Relaxed structures: R-3m RbLuSe2(0001) on I-42d CuInSe2(101)

8 cells of RbLuSe2(0001) on 3 of CuInSe2(101), with [1-100] along [11-1]; the film is strained by −0.2% and −3.6% in the plane and +1.2% along its normal. The learned potential PET-MAD placed the film on the substrate, for up to three pairs of terminations. DFT then relaxed up to 6 Å on each side of the interface, with the rest of the substrate held and the rest of the film rigid, and the same atoms of each slab alone.

The interface (30 Cu, 30 In, 24 Lu, 24 Rb and 108 Se atoms), relaxed in r2SCAN+rVV10:
216
Lattice="-2.893 6.4874 0 -14.4651 -6.4874 0 0 0 64" pbc="T T F"
Se -13.08 -0.687 6.872
Se -7.294 -0.687 6.872
Se -4.401 5.8 6.872
Se -15.65 -3.128 8.041
Se -9.864 -3.128 8.041
Se -6.971 3.359 8.041
In -14.028 1.174 8.248
In -8.242 1.174 8.248
In -2.456 1.174 8.248
In -11.549 -1.331 8.815
In -5.763 -1.331 8.815
In -2.87 5.156 8.815
Se -13.145 -5.708 9.776
Se -10.252 0.78 9.776
Se -4.466 0.78 9.776
Cu -14.609 -3.773 10.098
Cu -8.823 -3.773 10.098
Cu -5.93 2.715 10.098
Se -13.173 -1.92 10.81
Se -7.387 -1.92 10.81
Se -4.494 4.567 10.81
Cu -14.447 0.029 11.439
Cu -8.661 0.029 11.439
Cu -2.875 0.029 11.439
Se -13.031 1.921 11.967
Se -7.245 1.921 11.967
Se -1.458 1.921 11.967
In -11.572 -2.544 12.761
In -5.786 -2.544 12.761
In -2.893 3.944 12.761
Se -15.737 -0.599 13.409
Se -9.951 -0.599 13.409
Se -4.165 -0.599 13.409
In -14.465 -5.142 14.056
In -11.572 1.345 14.056
In -5.786 1.345 14.056
Se -13.019 -3.12 14.86
Se -7.233 -3.12 14.86
Se -4.34 3.368 14.86
Cu -14.465 -1.253 15.351
Cu -8.679 -1.253 15.351
Cu -2.893 -1.253 15.351
Se -13.193 0.691 15.998
Se -7.407 0.691 15.998
Se -1.621 0.691 15.998
Cu -11.572 -3.852 16.646
Cu -8.679 2.635 16.646
Cu -2.893 2.635 16.646
Se -15.912 -1.986 17.137
Se -10.126 -1.986 17.137
Se -7.233 4.502 17.137
In -14.465 -6.451 17.94
In -11.572 0.037 17.94
In -5.786 0.037 17.94
Se -12.844 -4.506 18.588
Se -9.951 1.981 18.588
Se -4.165 1.981 18.588
In -14.465 -2.562 19.235
In -8.679 -2.562 19.235
In -5.786 3.926 19.235
Se -13.019 -0.54 20.039
Se -7.233 -0.54 20.039
Se -1.447 -0.54 20.039
Cu -11.572 -5.16 20.53
Cu -8.679 1.327 20.53
Cu -2.893 1.327 20.53
Se -10.3 -3.216 21.177
Se -7.407 3.271 21.177
Se -1.621 3.271 21.177
Cu -11.572 -1.272 21.825
Cu -5.786 -1.272 21.825
Cu -2.893 5.216 21.825
Se -15.912 0.595 22.315
Se -10.126 0.595 22.315
Se -4.34 0.595 22.315
In -14.465 -3.87 23.119
In -8.679 -3.87 23.119
In -5.786 2.617 23.119
Se -12.844 -1.926 23.767
Se -7.058 -1.926 23.767
Se -4.165 4.561 23.767
In -14.465 0.018 24.414
In -8.679 0.018 24.414
In -2.893 0.018 24.414
Se -10.126 -4.447 25.218
Se -7.233 2.041 25.218
Se -1.447 2.041 25.218
Cu -11.572 -2.58 25.709
Cu -5.786 -2.58 25.709
Cu -2.893 3.907 25.709
Se -16.086 -0.636 26.356
Se -10.3 -0.636 26.356
Se -4.514 -0.636 26.356
Cu -14.442 -5.162 26.968
Cu -11.585 1.301 27.006
Cu -5.789 1.308 27
Se -13.002 -3.32 27.503
Se -10.108 3.139 27.494
Se -4.317 3.148 27.487
In -8.696 -1.351 28.275
In -14.457 -1.306 28.271
In -5.759 5.181 28.255
Se -12.926 0.728 28.949
Se -7.106 0.653 28.929
Se -1.289 0.711 28.902
In -8.771 2.571 29.673
In -2.96 2.596 29.67
In -11.789 -3.927 29.754
Se -10.297 -1.779 30.349
Se -4.376 -1.833 30.366
Se -16.037 -1.714 30.369
Cu -5.41 0.528 30.499
Cu -11.232 0.598 30.529
Cu -14.155 -5.778 30.585
Cu -5.617 3.159 30.929
Cu -8.743 -3.269 31.097
Cu -14.539 -3.18 31.256
Se -4.071 1.803 31.888
Se -9.964 1.956 31.919
Se -12.902 -4.502 32.05
Rb -9.015 -0.972 33.717
Rb -13.606 -0.212 33.687
Rb -3.057 4.721 33.722
Rb -6.973 3.059 33.849
Se -11.875 -4.569 35.918
Se -15.136 -2.133 35.908
Se -1.079 0.333 35.949
Se -8.249 -2.988 36.032
Se -4.717 -1.277 36.026
Se -11.45 -0.537 35.994
Se -4.36 2.737 35.954
Se -7.959 1.065 36.07
Lu -12.842 -2.454 37.463
Lu -16.115 0.025 37.462
Lu -5.624 0.834 37.544
Lu -12.488 1.603 37.504
Lu -2.014 2.453 37.459
Lu -5.272 4.911 37.505
Lu -9.225 -0.851 37.624
Lu -8.88 3.255 37.574
Se -14.18 -4.33 39.041
Se -13.817 -0.309 39.046
Se -2.953 4.597 39.048
Se -10.581 -2.761 39.096
Se -6.92 -1.088 39.142
Se -3.311 0.565 39.082
Se -10.205 1.325 39.123
Se -6.562 2.985 39.106
Rb -11.861 -4.643 41.52
Rb -8.245 -3.022 41.52
Rb -15.116 -2.211 41.52
Rb -4.629 -1.4 41.52
Rb -11.5 -0.589 41.52
Rb -1.012 0.222 41.52
Rb -7.883 1.033 41.52
Rb -4.267 2.655 41.52
Se -12.83 -2.473 43.959
Se -9.214 -0.851 43.959
Se -16.085 -0.04 43.959
Se -5.597 0.771 43.959
Se -12.468 1.582 43.959
Se -1.981 2.393 43.959
Se -8.852 3.203 43.959
Se -5.236 4.825 43.959
Lu -14.153 -4.373 45.513
Lu -10.536 -2.751 45.513
Lu -6.92 -1.13 45.513
Lu -13.791 -0.319 45.513
Lu -3.304 0.492 45.513
Lu -10.175 1.303 45.513
Lu -6.558 2.925 45.513
Lu -2.942 4.547 45.513
Se -11.858 -4.651 47.067
Se -8.241 -3.029 47.067
Se -15.112 -2.218 47.067
Se -4.625 -1.407 47.067
Se -11.496 -0.596 47.067
Se -1.009 0.215 47.067
Se -7.88 1.026 47.067
Se -4.263 2.647 47.067
Rb -12.826 -2.481 49.505
Rb -9.209 -0.859 49.505
Rb -16.08 -0.048 49.505
Rb -5.593 0.763 49.505
Rb -12.464 1.574 49.505
Rb -1.977 2.385 49.505
Rb -8.848 3.196 49.505
Rb -5.231 4.817 49.505
Se -14.132 -4.408 51.889
Se -10.515 -2.786 51.889
Se -6.899 -1.164 51.889
Se -13.775 -0.345 51.899
Se -3.283 0.458 51.889
Se -10.158 1.276 51.899
Se -6.542 2.898 51.899
Se -2.926 4.52 51.899
Lu -11.84 -4.672 53.473
Lu -8.224 -3.05 53.473
Lu -15.082 -2.272 53.47
Lu -4.607 -1.428 53.473
Lu -11.466 -0.65 53.47
Lu -0.991 0.194 53.473
Lu -7.849 0.972 53.47
Lu -4.233 2.594 53.47
Se -12.784 -2.562 55.037
Se -9.168 -0.94 55.037
Se -16.053 -0.09 55.039
Se -5.552 0.682 55.037
Se -12.437 1.532 55.039
Se -1.935 2.304 55.037
Se -8.82 3.154 55.039
Se -5.204 4.776 55.039
Rb -13.727 -0.431 57.189
Rb -10.111 1.191 57.189
Rb -6.495 2.813 57.189
Rb -2.878 4.434 57.189

The strained slab of R-3m RbLuSe2(0001) alone (24 Lu, 24 Rb and 48 Se atoms), relaxed in r2SCAN+rVV10:
96
Lattice="-2.893 6.4874 0 -14.4651 -6.4874 0 0 0 38.4" pbc="T T F"
Rb -9.155 -0.975 7.544
Rb -13.719 -0.103 7.612
Rb -6.777 3.01 7.613
Rb -2.994 4.651 7.589
Se -11.896 -4.532 9.706
Se -8.262 -2.992 9.743
Se -15.123 -2.135 9.682
Se -4.696 -1.303 9.707
Se -11.477 -0.529 9.744
Se -1.062 0.323 9.68
Se -7.951 1.054 9.746
Se -4.326 2.707 9.682
Lu -16.12 0.033 11.24
Lu -2.002 2.434 11.228
Lu -5.27 4.9 11.24
Lu -12.844 -2.438 11.258
Lu -5.618 0.803 11.259
Lu -12.493 1.628 11.268
Lu -8.874 3.251 11.271
Lu -9.22 -0.843 11.36
Se -14.183 -4.327 12.802
Se -10.566 -2.736 12.846
Se -6.913 -1.097 12.847
Se -13.816 -0.29 12.803
Se -3.318 0.545 12.803
Se -10.19 1.334 12.837
Se -6.564 2.963 12.804
Se -2.959 4.585 12.782
Rb -11.859 -4.644 15.25
Rb -8.243 -3.022 15.25
Rb -15.114 -2.211 15.25
Rb -4.627 -1.4 15.25
Rb -11.498 -0.589 15.25
Rb -1.01 0.222 15.25
Rb -7.881 1.032 15.25
Rb -4.265 2.654 15.25
Se -12.828 -2.474 17.689
Se -9.212 -0.852 17.689
Se -16.083 -0.041 17.689
Se -5.595 0.77 17.689
Se -12.466 1.581 17.689
Se -1.979 2.392 17.689
Se -8.85 3.203 17.689
Se -5.234 4.825 17.689
Lu -14.15 -4.374 19.243
Lu -10.534 -2.752 19.243
Lu -6.918 -1.13 19.243
Lu -13.789 -0.319 19.243
Lu -3.302 0.492 19.243
Lu -10.173 1.303 19.243
Lu -6.556 2.924 19.243
Lu -2.94 4.546 19.243
Se -11.856 -4.652 20.797
Se -8.239 -3.03 20.797
Se -15.11 -2.219 20.797
Se -4.623 -1.408 20.797
Se -11.494 -0.597 20.797
Se -1.007 0.214 20.797
Se -7.878 1.025 20.797
Se -4.261 2.647 20.797
Rb -12.824 -2.482 23.235
Rb -9.207 -0.86 23.235
Rb -16.078 -0.049 23.235
Rb -5.591 0.762 23.235
Rb -12.462 1.573 23.235
Rb -1.975 2.384 23.235
Rb -8.845 3.195 23.235
Rb -5.229 4.817 23.235
Se -14.13 -4.408 25.62
Se -10.513 -2.786 25.62
Se -6.897 -1.165 25.62
Se -13.773 -0.346 25.629
Se -3.281 0.457 25.62
Se -10.156 1.276 25.629
Se -6.54 2.898 25.629
Se -2.924 4.52 25.629
Lu -11.838 -4.672 27.203
Lu -8.222 -3.05 27.203
Lu -15.08 -2.273 27.2
Lu -4.605 -1.429 27.203
Lu -11.464 -0.651 27.2
Lu -0.989 0.193 27.203
Lu -7.847 0.971 27.2
Lu -4.231 2.593 27.2
Se -12.782 -2.563 28.767
Se -9.166 -0.941 28.767
Se -16.051 -0.09 28.769
Se -5.55 0.681 28.767
Se -12.435 1.531 28.769
Se -1.933 2.303 28.767
Se -8.818 3.153 28.769
Se -5.202 4.775 28.769
Rb -13.725 -0.432 30.919
Rb -10.109 1.19 30.919
Rb -6.493 2.812 30.919
Rb -2.876 4.434 30.919
